Relaxed structures from a DFT study of the aqueous half-reaction [Mn(NH3)6]³⁺ + e⁻ ⇌ [Mn(NH3)6]²⁺

They can include metastable forms and fragments. Learned potentials proposed many of the starting structures.

A dissolved species (18 H, 1 Mn and 6 N atoms, charge +3, quintet), relaxed in B3LYP-D4 in a continuum of water:
25
pbc="F F F"
Mn -0.009 0.001 -0.005
N -1.274 0.281 1.882
H -1.789 1.166 1.878
H -0.703 0.285 2.732
H -1.972 -0.458 2.009
N -1.44 -1.28 -0.739
H -1.512 -2.145 -0.193
H -1.247 -1.553 -1.709
H -2.371 -0.85 -0.728
N 0.972 -1.591 0.857
H 0.541 -1.887 1.74
H 1.954 -1.378 1.06
H 0.974 -2.41 0.237
N -0.94 1.541 -0.999
H -1.276 1.245 -1.922
H -1.753 1.897 -0.485
H -0.314 2.339 -1.159
N 1.323 1.336 0.819
H 2.073 1.591 0.167
H 0.858 2.208 1.096
H 1.773 0.965 1.663
N 1.356 -0.287 -1.818
H 1.357 0.52 -2.449
H 2.332 -0.441 -1.548
H 1.085 -1.095 -2.387

A dissolved species (18 H, 1 Mn and 6 N atoms, charge +3, quintet), relaxed in B3LYP-D4 in a continuum of water:
25
pbc="F F F"
Mn -0.005 0.003 -0.006
N 1.321 -1.542 0.273
H 1.531 -2.02 -0.61
H 0.957 -2.252 0.918
H 2.219 -1.224 0.654
N -1.287 1.554 -0.414
H -2.151 1.491 0.135
H -1.56 1.568 -1.403
H -0.87 2.469 -0.214
N -1.09 -1.176 -1.3
H -2.099 -1.028 -1.186
H -0.923 -2.177 -1.154
H -0.866 -0.975 -2.281
N 0.965 1.187 1.379
H 1.534 0.639 2.033
H 1.591 1.87 0.939
H 0.295 1.717 1.947
N -1.292 -0.776 1.72
H -2.01 -0.105 2.01
H -0.736 -0.979 2.555
H -1.787 -1.643 1.488
N 1.385 0.756 -1.659
H 2.361 0.791 -1.353
H 1.367 0.154 -2.487
H 1.151 1.698 -1.983

A dissolved species (18 H, 1 Mn and 6 N atoms, charge +3, quintet), relaxed in B3LYP-D4 in a continuum of water:
25
pbc="F F F"
Mn 0.002 0.002 0.002
N -1.859 -0.86 0.155
H -2.34 -0.908 -0.75
H -1.815 -1.817 0.522
H -2.47 -0.326 0.783
N -1.034 1.956 -0.591
H -0.486 2.497 -1.266
H -1.95 1.801 -1.024
H -1.197 2.574 0.209
N 1.796 0.995 -0.144
H 1.819 1.826 0.457
H 1.982 1.322 -1.099
H 2.59 0.405 0.13
N 0.139 -0.558 -1.975
H -0.381 -1.422 -2.166
H 1.11 -0.736 -2.254
H -0.229 0.158 -2.61
N 0.999 -1.988 0.545
H 0.67 -2.355 1.443
H 2.017 -1.911 0.622
H 0.82 -2.722 -0.147
N -0.042 0.453 2.008
H -0.669 -0.164 2.536
H 0.886 0.361 2.435
H -0.356 1.415 2.178

A dissolved species (18 H, 1 Mn and 6 N atoms, charge +3, quintet), relaxed in B3LYP-D4 in a continuum of water:
25
pbc="F F F"
Mn 0 -0.01 -0.001
N -1.496 1.401 -0.061
H -1.268 2.232 0.496
H -2.378 1.033 0.313
H -1.686 1.724 -1.016
N -1.37 -1.461 -0.494
H -1.841 -1.843 0.334
H -0.934 -2.251 -0.981
H -2.103 -1.103 -1.117
N -0.429 -0.198 2.24
H 0.219 -0.824 2.727
H -0.368 0.705 2.718
H -1.37 -0.557 2.426
N 0.46 0.259 -2.229
H 0.197 1.189 -2.567
H -0.028 -0.413 -2.828
H 1.458 0.152 -2.433
N 1.437 -1.468 0.197
H 2.216 -1.167 0.793
H 1.84 -1.744 -0.705
H 1.054 -2.317 0.626
N 1.401 1.459 0.345
H 1.492 1.684 1.342
H 2.332 1.186 0.013
H 1.164 2.332 -0.139

A dissolved species (18 H, 1 Mn and 6 N atoms, charge +3, quintet), relaxed in B3LYP-D4 in a continuum of water:
25
pbc="F F F"
Mn 0 -0.002 0.003
N 1.446 1.253 0.752
H 1.057 1.967 1.377
H 1.948 1.747 0.007
H 2.155 0.74 1.289
N -0.288 1.257 -1.6
H -1.255 1.224 -1.94
H -0.097 2.236 -1.36
H 0.316 1.02 -2.395
N 1.65 -1.155 -1.093
H 2.589 -0.784 -0.922
H 1.677 -2.142 -0.819
H 1.517 -1.145 -2.109
N -1.331 -1.338 -0.816
H -2.301 -1.132 -0.553
H -1.138 -2.301 -0.521
H -1.291 -1.333 -1.841
N 0.17 -1.187 1.676
H 0.427 -0.642 2.507
H 0.883 -1.917 1.565
H -0.712 -1.662 1.901
N -1.644 1.172 1.085
H -1.566 1.116 2.105
H -2.583 0.839 0.85
H -1.627 2.169 0.851

A dissolved species (18 H, 1 Mn and 6 N atoms, charge +3, quintet), relaxed in B3LYP-D4 in a continuum of water:
25
pbc="F F F"
Mn -0.004 0.002 0.001
N 1.081 1.716 1.065
H 1.058 1.625 2.085
H 2.07 1.764 0.804
H 0.682 2.633 0.848
N 1.548 -1.243 0.535
H 1.988 -0.942 1.412
H 1.223 -2.205 0.681
H 2.294 -1.29 -0.167
N -0.923 -1.762 -1.131
H -1.296 -2.483 -0.507
H -1.696 -1.482 -1.741
H -0.238 -2.23 -1.732
N 0.902 0.585 -1.76
H 1.825 0.16 -1.9
H 1.038 1.602 -1.793
H 0.334 0.333 -2.575
N -1.603 1.21 -0.446
H -2.475 0.671 -0.486
H -1.732 1.936 0.268
H -1.512 1.693 -1.346
N -0.996 -0.505 1.73
H -0.445 -1.102 2.356
H -1.865 -1.013 1.526
H -1.257 0.327 2.271

A dissolved species (18 H, 1 Mn and 6 N atoms, charge +3, triplet), relaxed in B3LYP-D4 in a continuum of water:
25
pbc="F F F"
Mn -0.001 0.004 0.003
N 0.644 1.082 -1.606
H 0.108 1.948 -1.732
H 0.556 0.564 -2.486
H 1.628 1.363 -1.534
N -1.939 0.562 -0.367
H -2.56 -0.253 -0.415
H -2.33 1.169 0.36
H -2.06 1.058 -1.256
N -0.224 -1.651 -1.177
H 0.531 -1.721 -1.868
H -0.198 -2.527 -0.645
H -1.102 -1.661 -1.707
N 0.301 1.682 1.124
H 1.263 2.03 1.043
H 0.14 1.523 2.123
H -0.309 2.46 0.853
N -0.689 -1.037 1.62
H -1.453 -1.677 1.376
H -1.067 -0.414 2.342
H 0.029 -1.607 2.078
N 1.909 -0.624 0.407
H 2.315 -0.178 1.236
H 1.941 -1.633 0.588
H 2.566 -0.459 -0.363

A dissolved species (18 H, 1 Mn and 6 N atoms, charge +3, triplet), relaxed in B3LYP-D4 in a continuum of water:
25
pbc="F F F"
Mn 0 -0.002 0.004
N 1.294 1.564 0.284
H 1.441 1.801 1.27
H 0.942 2.419 -0.159
H 2.224 1.404 -0.118
N 1.554 -1.234 -0.473
H 1.822 -1.164 -1.46
H 2.398 -1.013 0.067
H 1.353 -2.224 -0.298
N -1.357 -1.505 -0.32
H -1.732 -1.908 0.544
H -2.168 -1.165 -0.847
H -0.978 -2.287 -0.865
N -1.518 1.258 0.543
H -2.443 0.816 0.545
H -1.376 1.636 1.486
H -1.59 2.073 -0.075
N 0.236 -0.612 1.936
H -0.487 -0.239 2.56
H 1.137 -0.333 2.339
H 0.187 -1.633 2.025
N -0.204 0.518 -1.962
H -0.13 -0.301 -2.575
H 0.507 1.184 -2.282
H -1.113 0.944 -2.171

A dissolved species (18 H, 1 Mn and 6 N atoms, charge +3, triplet), relaxed in B3LYP-D4 in a continuum of water:
25
pbc="F F F"
Mn 0.004 0 0.001
N 0.826 -0.207 -1.866
H 1.204 -1.144 -2.039
H 0.129 -0.045 -2.6
H 1.588 0.453 -2.054
N 1.149 -1.523 0.728
H 0.641 -2.413 0.757
H 1.997 -1.691 0.177
H 1.461 -1.342 1.688
N -1.12 1.582 -0.641
H -2.124 1.374 -0.659
H -1.012 2.391 -0.02
H -0.876 1.906 -1.582
N -1.441 -1.323 -0.581
H -2.111 -1.559 0.157
H -1.994 -0.978 -1.374
H -1.03 -2.209 -0.893
N -0.907 0.198 1.827
H -1.921 0.314 1.725
H -0.78 -0.617 2.436
H -0.585 1.012 2.36
N 1.506 1.272 0.541
H 1.369 2.217 0.167
H 1.609 1.373 1.556
H 2.418 0.96 0.19

A dissolved species with 12 outer waters (42 H, 1 Mn, 6 N and 12 O atoms, charge +3, quintet), relaxed in B3LYP-D4 in a continuum of water:
61
pbc="F F F"
Mn 0.49 1.188 -0.845
N 2.056 -0.117 -0.782
H 1.975 -0.918 -1.428
H 2.15 -0.486 0.181
H 2.933 0.358 -1.01
N -1.041 2.55 -0.845
H -1.944 2.085 -1.044
H -0.905 3.287 -1.542
H -1.141 3.002 0.07
N -0.457 0.093 -2.317
H -1.385 0.459 -2.543
H -0.587 -0.884 -2.028
H 0.103 0.08 -3.182
N 1.383 2.285 0.661
H 2.106 1.765 1.165
H 1.817 3.142 0.305
H 0.667 2.558 1.35
N -0.624 -0.063 0.681
H -1.632 0.035 0.567
H -0.413 0.187 1.648
H -0.419 -1.059 0.596
N 1.622 2.332 -2.49
H 2.503 2.739 -2.167
H 1.853 1.679 -3.248
H 1.087 3.095 -2.911
O 1.725 -0.168 -4.351
H 1.618 -0.385 -5.289
H 1.815 -1.033 -3.891
O 1.772 -2.376 -2.71
H 2.352 -3.152 -2.694
H 0.918 -2.662 -2.308
O -3.462 0.971 -1.14
H -3.364 -0.015 -1.065
H -4.267 1.122 -1.655
O -0.609 -2.866 -1.352
H -0.167 -2.987 -0.472
H -0.922 -3.747 -1.607
O -1.069 2.66 2.378
H -1.299 3.442 2.902
H -1.936 2.243 2.128
O -3.433 1.49 1.645
H -3.509 1.426 0.667
H -3.448 0.553 1.935
O 2.097 -0.97 2.022
H 2.94 -1.171 2.489
H 1.591 -0.362 2.606
O 0.685 -3.091 1.036
H 1.202 -2.347 1.438
H 0.149 -3.451 1.758
O -3.165 -1.703 -0.695
H -2.281 -2.074 -0.904
H -3.214 -1.683 0.285
O 0.561 0.772 3.604
H -0.047 1.476 3.273
H 0.079 0.334 4.321
O 4.468 -1.564 3.323
H 4.792 -2.455 3.114
H 5.201 -0.977 3.079
O -3.352 -1.312 2.114
H -2.545 -1.576 2.584
H -4.074 -1.754 2.589
